Relaxed structures from a DFT study of the coincidence interface of tetragonal MoSi2(110) with Si-terminated 3C-SiC(111)

They can include metastable forms and reference structures, such as a clean host or a free molecule. Learned potentials proposed many of the starting structures, and made any amorphous part.

A slab (C36Mo20Si76), relaxed in r2SCAN with the first 18 atoms held:
132
Lattice="9.0347 0 0 4.4959 7.8367 0 0 0 29.8513" pbc="T T F"
Si 1.5 2.61 23.222
Si 4.512 2.61 23.222
Si 7.523 2.61 23.222
Si 2.999 5.222 23.222
Si 6.01 5.222 23.222
Si 9.022 5.222 23.222
Si 4.497 7.834 23.222
Si 7.509 7.834 23.222
Si 10.52 7.834 23.222
C 3.008 1.739 23.851
C 6.02 1.739 23.851
C 9.031 1.739 23.851
C 4.507 4.351 23.851
C 7.518 4.351 23.851
C 10.53 4.351 23.851
C 6.005 6.964 23.851
C 9.017 6.964 23.851
C 12.029 6.964 23.851
Si 2.309 1.017 4.142
Si 6.824 1.016 4.137
Si 4.501 2.287 4.143
Si 9.018 2.287 4.137
Si 4.555 4.935 4.135
Si 9.071 4.934 4.141
Si 6.75 6.205 4.136
Si 11.265 6.205 4.14
Mo 2.269 3.61 4.213
Mo 6.786 3.61 4.212
Mo 4.517 7.53 4.211
Mo 9.035 7.529 4.213
Si 1.135 0.337 6.369
Si 5.649 0.335 6.374
Mo 7.92 1.65 6.401
Mo 3.405 1.652 6.408
Si 5.675 2.966 6.375
Si 10.192 2.965 6.372
Si 3.38 4.253 6.37
Si 7.896 4.252 6.373
Mo 5.652 5.57 6.398
Mo 10.168 5.568 6.406
Si 7.925 6.886 6.374
Si 12.439 6.884 6.368
Mo 6.783 3.61 8.638
Si 4.531 4.916 8.642
Mo 4.52 7.527 8.631
Si 2.293 1.006 8.662
Si 6.794 1.001 8.659
Si 4.526 2.297 8.674
Si 9.037 2.298 8.655
Mo 2.269 3.606 8.654
Si 9.045 4.916 8.656
Si 6.779 6.22 8.65
Si 11.281 6.215 8.651
Mo 9.035 7.529 8.657
Si 1.158 0.352 10.889
Mo 7.906 1.649 10.876
Si 10.188 2.966 10.926
Si 3.393 4.253 10.918
Si 7.905 4.253 10.938
Mo 5.661 5.568 10.864
Mo 10.155 5.563 10.915
Si 7.931 6.882 10.937
Si 12.416 6.873 10.863
Si 5.646 0.323 10.986
Mo 3.421 1.644 10.957
Si 5.676 2.96 10.962
Mo 4.518 7.548 12.968
Si 9.048 2.298 13.106
Mo 2.263 3.622 13.141
Mo 6.799 3.611 13.107
Si 4.539 4.945 13.108
Si 6.725 6.212 13.102
Si 11.344 6.202 13.114
Si 2.243 0.998 13.224
Si 6.842 0.992 13.218
Si 4.539 2.333 13.331
Si 9.06 4.863 13.257
Mo 9.057 7.479 13.292
Si 7.497 2.643 15.542
Si 6.039 5.185 15.543
Si 4.499 7.815 15.472
Si 6.002 0.027 15.612
Si 3.044 0.054 15.626
Si 1.56 2.667 15.569
Si 11.983 5.151 15.557
Si 4.519 2.578 15.653
Si 9.038 5.253 15.679
C 9.045 1.75 16.144
C 4.509 4.35 16.202
C 12.016 6.939 16.167
C 6.029 6.955 16.175
C 6.039 1.747 16.287
C 3.011 1.76 16.317
C 7.534 4.369 16.271
C 10.508 4.369 16.33
C 9.018 6.991 16.303
Si 9.04 1.748 18.076
Si 4.512 4.36 18.119
Si 6.019 6.966 18.097
Si 12.027 6.96 18.092
Si 3.012 1.749 18.172
Si 6.033 1.744 18.154
Si 7.53 4.362 18.16
Si 10.526 4.363 18.187
Si 9.022 6.982 18.193
C 7.545 0.865 18.743
C 4.507 6.102 18.736
C 1.499 0.868 18.753
C 4.525 0.884 18.804
C 3.012 3.495 18.788
C 6.017 3.49 18.772
C 9.026 3.473 18.783
C 7.513 6.104 18.787
C 10.533 6.109 18.795
Si 1.501 0.87 20.658
Si 4.522 0.877 20.69
Si 7.539 0.868 20.654
Si 3.01 3.489 20.679
Si 6.017 3.487 20.672
Si 9.027 3.477 20.675
Si 4.506 6.101 20.651
Si 7.513 6.1 20.68
Si 10.532 6.103 20.685
C 3.011 0.005 21.293
C 6.033 0.007 21.296
C 1.503 2.61 21.289
C 4.515 2.618 21.3
C 7.522 2.608 21.288
C 3.005 5.23 21.293
C 6.008 5.228 21.289
C 9.023 5.224 21.293
C 4.5 7.835 21.287

A periodic cell (C36Mo24Si84), relaxed in r2SCAN with the first 30 atoms held:
144
Lattice="9.0347 0 0 4.4959 7.8367 0 -0.4958 0.0552 24.0466" pbc="T T T"
Si 3.372 1.629 0.934
Si 12.403 6.859 0.861
Mo 1.1 0.312 1.241
Mo 5.623 0.292 1.208
Si 10.072 2.907 1.159
Mo 3.334 4.246 1.207
Si 7.816 6.803 1.156
Si 7.824 1.604 1.302
Si 5.632 2.935 1.28
Si 5.567 5.501 1.3
Si 10.133 5.543 1.324
Mo 7.873 4.235 1.391
Si 1.462 2.623 22.521
Si 4.448 2.596 22.528
Si 2.939 5.212 22.473
Si 4.48 7.847 22.539
Si 7.48 7.832 22.518
Si 10.461 7.825 22.476
Si 7.458 2.603 22.643
Si 5.952 5.205 22.637
Si 8.965 5.215 22.614
C 11.989 6.964 23.028
C 2.941 1.724 23.091
C 5.919 1.68 23.207
C 4.384 4.33 23.201
C 7.455 4.339 23.196
C 10.521 4.354 23.198
C 8.992 6.992 23.196
C 9.02 1.738 23.269
C 5.98 6.989 23.267
Si 2.206 0.952 3.412
Si 2.235 3.572 3.443
Si 4.483 7.503 3.417
Si 8.988 7.51 3.442
Si 6.725 0.931 3.477
Mo 4.471 2.264 3.485
Mo 8.997 2.268 3.515
Si 6.738 3.577 3.535
Si 4.436 4.881 3.476
Si 8.988 4.879 3.531
Mo 6.726 6.187 3.515
Mo 11.249 6.189 3.512
Mo 1.095 0.308 5.75
Mo 5.611 0.31 5.746
Si 3.357 1.618 5.722
Si 7.883 1.62 5.74
Si 5.586 2.909 5.734
Si 10.114 2.913 5.741
Mo 3.342 4.223 5.749
Si 5.609 5.54 5.738
Si 10.136 5.544 5.736
Si 7.843 6.834 5.738
Si 12.364 6.834 5.743
Mo 7.862 4.227 5.774
Si 2.204 0.952 7.996
Si 6.737 0.957 8
Mo 4.479 2.265 7.99
Mo 8.996 2.268 8.017
Si 2.221 3.578 8.01
Si 6.751 3.582 8.018
Si 4.456 4.872 8.005
Si 8.982 4.872 8.03
Mo 6.727 6.182 8.014
Mo 11.242 6.186 7.998
Si 4.474 7.495 8.006
Si 8.991 7.494 7.993
Mo 5.622 0.308 10.222
Si 3.343 1.613 10.216
Si 5.614 2.927 10.243
Mo 3.328 4.225 10.235
Mo 1.081 0.303 10.273
Si 7.892 1.621 10.291
Si 10.102 2.899 10.341
Mo 7.878 4.221 10.318
Si 5.61 5.542 10.28
Si 10.134 5.537 10.315
Si 7.85 6.83 10.271
Si 12.363 6.829 10.29
Mo 4.48 2.289 12.324
Si 2.271 0.944 12.465
Si 6.684 0.952 12.457
Si 4.471 4.876 12.46
Mo 6.718 6.201 12.496
Mo 11.257 6.188 12.461
Si 8.996 7.523 12.459
Si 2.265 3.571 12.574
Si 6.699 3.577 12.583
Si 4.48 7.44 12.607
Mo 9.018 2.219 12.652
Si 8.996 4.912 12.683
Si 4.458 2.575 14.825
Si 2.915 5.24 14.898
Si 6.014 5.265 14.923
Si 7.399 7.746 14.903
Si 10.492 7.784 14.9
Si 1.42 2.625 14.959
Si 7.495 2.655 14.982
Si 8.97 5.172 15.005
Si 4.457 7.853 15.034
C 2.938 1.698 15.51
C 5.986 1.718 15.535
C 4.464 4.347 15.502
C 10.49 4.343 15.64
C 8.96 6.946 15.552
C 11.988 6.967 15.625
C 8.975 1.755 15.655
C 7.463 4.359 15.676
C 5.927 6.967 15.683
Si 2.949 1.721 17.428
Si 4.463 4.348 17.434
Si 5.98 1.732 17.456
Si 8.98 1.748 17.542
Si 7.463 4.348 17.53
Si 10.481 4.339 17.503
Si 5.948 6.962 17.538
Si 8.96 6.955 17.468
Si 11.983 6.961 17.511
C 1.46 0.874 18.138
C 4.46 0.865 18.078
C 7.475 0.868 18.141
C 2.963 3.459 18.085
C 5.956 3.469 18.128
C 4.448 6.075 18.137
C 10.465 6.087 18.113
C 8.971 3.484 18.172
C 7.463 6.088 18.155
Si 1.461 0.871 20.013
Si 4.462 0.863 19.977
Si 7.478 0.866 20.025
Si 2.956 3.468 19.98
Si 5.961 3.473 20.038
Si 4.451 6.082 20.019
Si 7.459 6.076 20.047
Si 10.462 6.083 19.999
Si 8.961 3.48 20.058
C 1.443 2.612 20.645
C 4.456 2.598 20.638
C 2.938 5.207 20.601
C 4.462 7.836 20.648
C 7.459 7.821 20.64
C 10.459 7.827 20.603
C 7.463 2.588 20.71
C 5.941 5.218 20.703
C 8.974 5.222 20.699

A slab (C36Mo24Si84), relaxed in r2SCAN with the first 30 atoms held:
144
Lattice="9.0347 0 0 4.4959 7.8367 0 0 0 34.9053" pbc="T T F"
Si 9.02 0.008 14.214
Si 4.449 2.594 14.203
Si 10.499 2.62 14.195
Si 11.976 5.209 14.15
Si 7.482 7.828 14.195
Si 10.463 7.821 14.15
Si 7.46 2.6 14.315
Si 5.953 5.202 14.315
Si 8.967 5.21 14.29
C 11.99 6.961 14.703
C 2.943 1.721 14.767
C 5.921 1.676 14.879
C 9.022 1.736 14.943
C 4.386 4.327 14.879
C 7.457 4.336 14.871
C 10.523 4.35 14.872
C 5.981 6.987 14.943
C 8.995 6.988 14.872
Si 11.908 6.913 16.583
Si 2.877 1.683 16.656
Mo 5.128 0.347 16.929
Si 9.576 2.962 16.88
Mo 2.838 4.3 16.929
Si 7.32 6.857 16.88
Mo 0.604 0.367 16.963
Si 7.329 1.659 17.023
Si 5.136 2.991 17.002
Si 5.071 5.556 17.023
Si 9.637 5.598 17.047
Mo 7.377 4.289 17.113
Si 7.557 2.613 6.5
Si 10.402 2.614 6.484
Si 6.012 5.28 6.5
Si 11.942 5.272 6.492
Si 7.429 7.747 6.484
Si 10.501 7.76 6.492
Si 4.467 2.604 6.904
Si 8.973 5.214 6.978
C 2.929 1.713 7.093
C 6.003 1.717 7.123
C 4.462 4.378 7.123
Si 13.485 7.827 7.073
C 7.461 4.338 7.248
C 10.486 4.337 7.236
C 8.965 6.962 7.236
C 8.984 1.733 7.331
C 5.959 6.955 7.331
C 11.977 6.954 7.319
Si 2.95 1.725 9.084
Si 5.979 1.73 9.111
Si 4.462 4.351 9.111
Si 8.983 1.735 9.215
Si 7.463 4.339 9.176
Si 10.477 4.337 9.163
Si 5.96 6.953 9.215
Si 8.961 6.955 9.163
Si 11.977 6.954 9.208
C 4.46 0.866 9.735
C 2.956 3.462 9.735
C 1.473 0.87 9.8
C 7.467 0.868 9.809
C 5.96 3.469 9.775
C 8.969 3.478 9.82
C 4.454 6.07 9.809
C 7.466 6.074 9.82
C 10.464 6.077 9.79
Si 1.469 0.867 11.687
Si 4.462 0.859 11.653
Si 7.473 0.865 11.701
Si 2.951 3.468 11.653
Si 5.968 3.473 11.711
Si 8.96 3.475 11.727
Si 4.455 6.077 11.701
Si 7.459 6.068 11.727
Si 10.464 6.077 11.683
C 4.456 2.598 12.292
C 10.478 2.608 12.306
C 11.975 5.204 12.269
C 7.462 7.816 12.306
C 10.458 7.823 12.269
C 13.497 7.834 12.305
C 7.464 2.586 12.372
C 5.943 5.213 12.372
C 8.974 5.214 12.362
Si 1.709 1.007 19.134
Si 13.022 7.559 19.139
Si 6.227 0.985 19.199
Mo 3.976 2.319 19.21
Mo 8.5 2.322 19.239
Si 10.774 3.626 19.164
Si 3.939 4.936 19.199
Mo 6.229 6.243 19.239
Mo 10.751 6.244 19.238
Si 8.492 7.565 19.164
Si 6.242 3.632 19.255
Si 8.491 4.934 19.252
Si 2.861 1.674 21.448
Mo 0.6 0.364 21.477
Mo 5.114 0.365 21.477
Si 7.385 1.675 21.458
Si 5.087 2.963 21.459
Si 9.619 2.968 21.461
Mo 2.847 4.279 21.477
Mo 7.364 4.282 21.497
Si 5.113 5.597 21.458
Si 9.64 5.6 21.454
Si 7.347 6.891 21.461
Si 11.869 6.891 21.464
Si 1.719 1.012 23.721
Si 6.237 1.013 23.724
Mo 3.98 2.322 23.735
Mo 8.5 2.323 23.736
Si 6.241 3.632 23.732
Si 10.762 3.633 23.726
Si 3.967 4.931 23.724
Si 8.488 4.933 23.731
Mo 6.23 6.242 23.736
Mo 10.749 6.242 23.735
Si 8.492 7.552 23.726
Si 13.012 7.553 23.725
Mo 0.6 0.364 25.979
Mo 5.117 0.364 25.979
Si 2.87 1.679 26.01
Si 7.388 1.679 26.01
Si 5.092 2.966 26.01
Si 9.611 2.966 26.01
Mo 2.847 4.282 25.979
Mo 7.364 4.282 25.98
Si 5.118 5.598 26.01
Si 9.637 5.598 26.012
Si 7.341 6.885 26.01
Si 11.859 6.885 26.01
Si 1.696 0.999 28.244
Si 6.214 0.999 28.244
Mo 3.982 2.323 28.171
Mo 8.499 2.323 28.171
Si 6.267 3.646 28.244
Si 10.785 3.647 28.243
Si 3.944 4.918 28.244
Si 8.462 4.917 28.245
Mo 6.23 6.241 28.171
Mo 10.747 6.241 28.171
Si 8.515 7.565 28.243
Si 13.033 7.565 28.243

A slab (C36Mo24Si84, net moment 2.8 μB), relaxed in r2SCAN with the first 30 atoms held:
144
Lattice="9.0347 0 0 4.4959 7.8367 0 0 0 34.9053" pbc="T T F"
Si 9.02 0.008 14.214
Si 4.449 2.593 14.203
Si 10.499 2.619 14.195
Si 11.976 5.209 14.15
Si 7.482 7.828 14.195
Si 10.463 7.821 14.15
Si 7.46 2.6 14.315
Si 5.953 5.201 14.315
Si 8.967 5.21 14.29
C 11.991 6.961 14.703
C 2.943 1.721 14.767
C 5.921 1.676 14.879
C 9.022 1.736 14.943
C 4.386 4.327 14.879
C 7.457 4.336 14.871
C 10.523 4.35 14.872
C 5.981 6.987 14.943
C 8.995 6.988 14.872
Si 11.908 6.913 16.583
Si 2.877 1.683 16.656
Mo 5.128 0.347 16.929
Si 9.576 2.962 16.88
Mo 2.838 4.3 16.929
Si 7.32 6.857 16.88
Mo 0.604 0.366 16.963
Si 7.329 1.659 17.023
Si 5.136 2.991 17.002
Si 5.072 5.556 17.023
Si 9.637 5.598 17.047
Mo 7.377 4.289 17.113
Si 4.472 2.606 6.636
Si 7.475 2.604 6.649
Si 10.484 2.602 6.635
Si 5.965 5.213 6.649
Si 8.97 5.212 6.637
Si 7.46 7.823 6.635
Si 13.486 7.827 6.641
Si 11.988 5.213 6.655
Si 10.472 7.829 6.655
C 2.961 1.731 7.244
C 5.973 1.733 7.275
C 8.983 1.732 7.268
C 4.461 4.343 7.275
C 7.469 4.342 7.277
C 10.478 4.341 7.263
C 5.958 6.954 7.268
C 8.965 6.953 7.263
C 11.981 6.955 7.268
Si 2.959 1.73 9.144
Si 5.973 1.734 9.174
Si 8.983 1.734 9.168
Si 4.462 4.343 9.174
Si 7.467 4.341 9.176
Si 10.474 4.339 9.163
Si 5.959 6.953 9.168
Si 8.961 6.951 9.163
Si 11.979 6.955 9.169
C 1.46 0.862 9.787
C 4.46 0.86 9.783
C 7.482 0.86 9.8
C 2.951 3.466 9.783
C 5.968 3.473 9.822
C 8.97 3.472 9.814
C 4.455 6.086 9.8
C 7.461 6.078 9.814
C 10.469 6.08 9.785
Si 1.461 0.863 11.677
Si 4.463 0.858 11.671
Si 7.483 0.86 11.694
Si 2.951 3.469 11.671
Si 5.969 3.474 11.727
Si 8.961 3.473 11.718
Si 4.456 6.087 11.694
Si 7.458 6.069 11.718
Si 10.466 6.078 11.675
C 4.457 2.598 12.314
C 10.475 2.604 12.312
C 11.978 5.209 12.275
C 7.457 7.815 12.312
C 10.464 7.822 12.275
C 13.499 7.835 12.319
C 7.468 2.582 12.379
C 5.942 5.218 12.379
C 8.975 5.215 12.362
Si 1.71 1.007 19.134
Si 13.023 7.559 19.139
Si 6.227 0.985 19.199
Mo 3.976 2.319 19.211
Mo 8.501 2.322 19.239
Si 10.774 3.626 19.164
Si 3.939 4.936 19.199
Mo 6.23 6.242 19.239
Mo 10.752 6.244 19.238
Si 8.493 7.565 19.164
Si 6.242 3.631 19.256
Si 8.491 4.934 19.252
Si 2.861 1.674 21.448
Mo 0.6 0.364 21.477
Mo 5.114 0.365 21.477
Si 7.384 1.674 21.458
Si 5.087 2.963 21.459
Si 9.619 2.968 21.461
Mo 2.847 4.279 21.477
Mo 7.364 4.282 21.497
Si 5.113 5.597 21.458
Si 9.64 5.6 21.455
Si 7.347 6.891 21.461
Si 11.869 6.891 21.463
Si 1.719 1.012 23.721
Si 6.237 1.012 23.724
Mo 3.98 2.322 23.735
Mo 8.5 2.323 23.736
Si 6.241 3.631 23.732
Si 10.762 3.633 23.726
Si 3.967 4.931 23.724
Si 8.488 4.933 23.732
Mo 6.23 6.241 23.736
Mo 10.749 6.242 23.735
Si 8.492 7.552 23.726
Si 13.012 7.553 23.725
Mo 0.6 0.364 25.98
Mo 5.117 0.364 25.979
Si 2.87 1.679 26.01
Si 7.388 1.679 26.011
Si 5.092 2.966 26.011
Si 9.611 2.966 26.011
Mo 2.847 4.282 25.979
Mo 7.365 4.282 25.98
Si 5.119 5.598 26.011
Si 9.637 5.598 26.012
Si 7.341 6.885 26.011
Si 11.86 6.885 26.01
Si 1.697 0.999 28.244
Si 6.214 0.999 28.244
Mo 3.982 2.323 28.171
Mo 8.5 2.323 28.172
Si 6.267 3.646 28.244
Si 10.785 3.647 28.244
Si 3.945 4.917 28.244
Si 8.462 4.917 28.245
Mo 6.23 6.241 28.172
Mo 10.748 6.241 28.172
Si 8.516 7.565 28.244
Si 13.033 7.565 28.243

A slab (C36Mo24Si84), relaxed in r2SCAN with the first 30 atoms held:
144
Lattice="9.0347 0 0 4.4959 7.8367 0 0 0 35.0636" pbc="T T F"
Si 9.019 0.01 16.715
Si 4.448 2.596 16.704
Si 10.497 2.623 16.698
Si 11.973 5.212 16.65
Si 7.48 7.832 16.694
Si 10.461 7.825 16.653
Si 7.458 2.603 16.819
Si 5.952 5.205 16.814
Si 8.965 5.215 16.791
C 11.989 6.964 17.204
C 2.941 1.724 17.268
C 5.919 1.68 17.384
C 9.02 1.738 17.445
C 4.384 4.33 17.377
C 7.455 4.339 17.373
C 10.521 4.354 17.374
C 5.98 6.989 17.444
C 8.992 6.992 17.373
Si 11.907 6.914 19.084
Si 2.877 1.684 19.157
Mo 5.127 0.347 19.431
Si 9.576 2.962 19.383
Mo 2.838 4.301 19.43
Si 7.32 6.858 19.379
Mo 0.604 0.367 19.464
Si 7.329 1.659 19.526
Si 5.136 2.99 19.503
Si 5.071 5.556 19.523
Si 9.638 5.598 19.548
Mo 7.377 4.29 19.614
Si 8.962 6.96 6.429
Mo 4.465 1.964 6.482
Mo 6.517 5.541 6.487
Mo 11.418 5.544 6.488
Si 2.348 0.349 6.824
Si 6.581 0.349 6.835
Si 2.096 2.983 6.782
Si 6.825 2.983 6.79
Si 8.97 4.509 6.831
Si 4.448 7.081 6.791
Si 4.45 4.349 7.062
Mo 8.979 1.735 7.395
Si 4.464 2.519 8.985
Si 6.035 5.26 8.989
Si 11.906 5.261 8.992
Si 2.921 0.015 9.133
Si 6.014 0.017 9.146
Si 8.969 5.169 9.141
Si 7.418 2.637 9.227
Si 10.538 2.637 9.219
Si 13.483 7.767 9.227
C 4.457 4.346 9.608
C 8.98 1.734 9.728
C 8.962 6.957 9.68
C 2.974 1.732 9.807
C 5.951 1.734 9.825
C 7.458 4.361 9.826
C 10.483 4.359 9.82
C 5.966 6.944 9.821
C 11.967 6.944 9.823
Si 4.459 4.346 11.586
Si 8.959 6.955 11.639
Si 2.966 1.737 11.666
Si 5.96 1.74 11.689
Si 8.98 1.737 11.684
Si 10.48 4.349 11.682
Si 7.457 4.351 11.69
Si 5.958 6.947 11.684
Si 11.975 6.948 11.685
C 1.454 0.866 12.291
C 4.458 0.853 12.295
C 7.48 0.865 12.303
C 2.963 3.477 12.279
C 5.952 3.484 12.314
C 8.967 3.473 12.317
C 4.453 6.073 12.293
C 7.466 6.085 12.323
C 10.458 6.088 12.297
Si 1.456 0.868 14.182
Si 4.462 0.857 14.175
Si 7.483 0.865 14.198
Si 2.958 3.478 14.166
Si 5.959 3.481 14.219
Si 8.959 3.474 14.222
Si 4.454 6.081 14.187
Si 7.459 6.075 14.22
Si 10.459 6.084 14.179
C 4.456 2.599 14.817
C 10.477 2.61 14.812
C 11.974 5.214 14.778
C 7.453 7.819 14.816
C 10.464 7.827 14.782
C 13.497 7.833 14.819
C 7.462 2.588 14.879
C 5.941 5.221 14.88
C 8.973 5.217 14.868
Si 1.71 1.008 21.634
Si 13.022 7.559 21.64
Si 6.228 0.987 21.7
Mo 3.975 2.32 21.711
Mo 8.501 2.323 21.741
Si 10.773 3.627 21.665
Si 3.94 4.937 21.699
Mo 6.23 6.244 21.74
Mo 10.753 6.245 21.738
Si 8.492 7.566 21.664
Si 6.241 3.632 21.756
Si 8.492 4.936 21.752
Si 2.857 1.672 23.946
Mo 0.6 0.365 23.974
Mo 5.114 0.366 23.975
Si 7.381 1.673 23.957
Si 5.092 2.966 23.957
Si 9.623 2.972 23.96
Mo 2.847 4.28 23.975
Mo 7.365 4.283 23.995
Si 5.109 5.595 23.957
Si 9.637 5.599 23.953
Si 7.351 6.894 23.959
Si 11.874 6.895 23.962
Si 1.71 1.008 26.239
Si 6.229 1.009 26.242
Mo 3.98 2.322 26.216
Mo 8.499 2.324 26.218
Si 6.25 3.637 26.249
Si 10.77 3.639 26.244
Si 3.959 4.927 26.242
Si 8.48 4.929 26.249
Mo 6.23 6.242 26.218
Mo 10.749 6.243 26.216
Si 8.5 7.557 26.244
Si 13.021 7.559 26.243
Mo 0.6 0.365 28.407
Mo 5.117 0.364 28.406
Mo 2.847 4.283 28.406
Mo 7.364 4.283 28.409
Si 2.884 1.688 28.475
Si 7.402 1.688 28.478
Si 5.077 2.958 28.476
Si 9.597 2.959 28.478
Si 5.132 5.607 28.478
Si 9.652 5.608 28.478
Si 7.327 6.878 28.478
Si 11.845 6.878 28.475
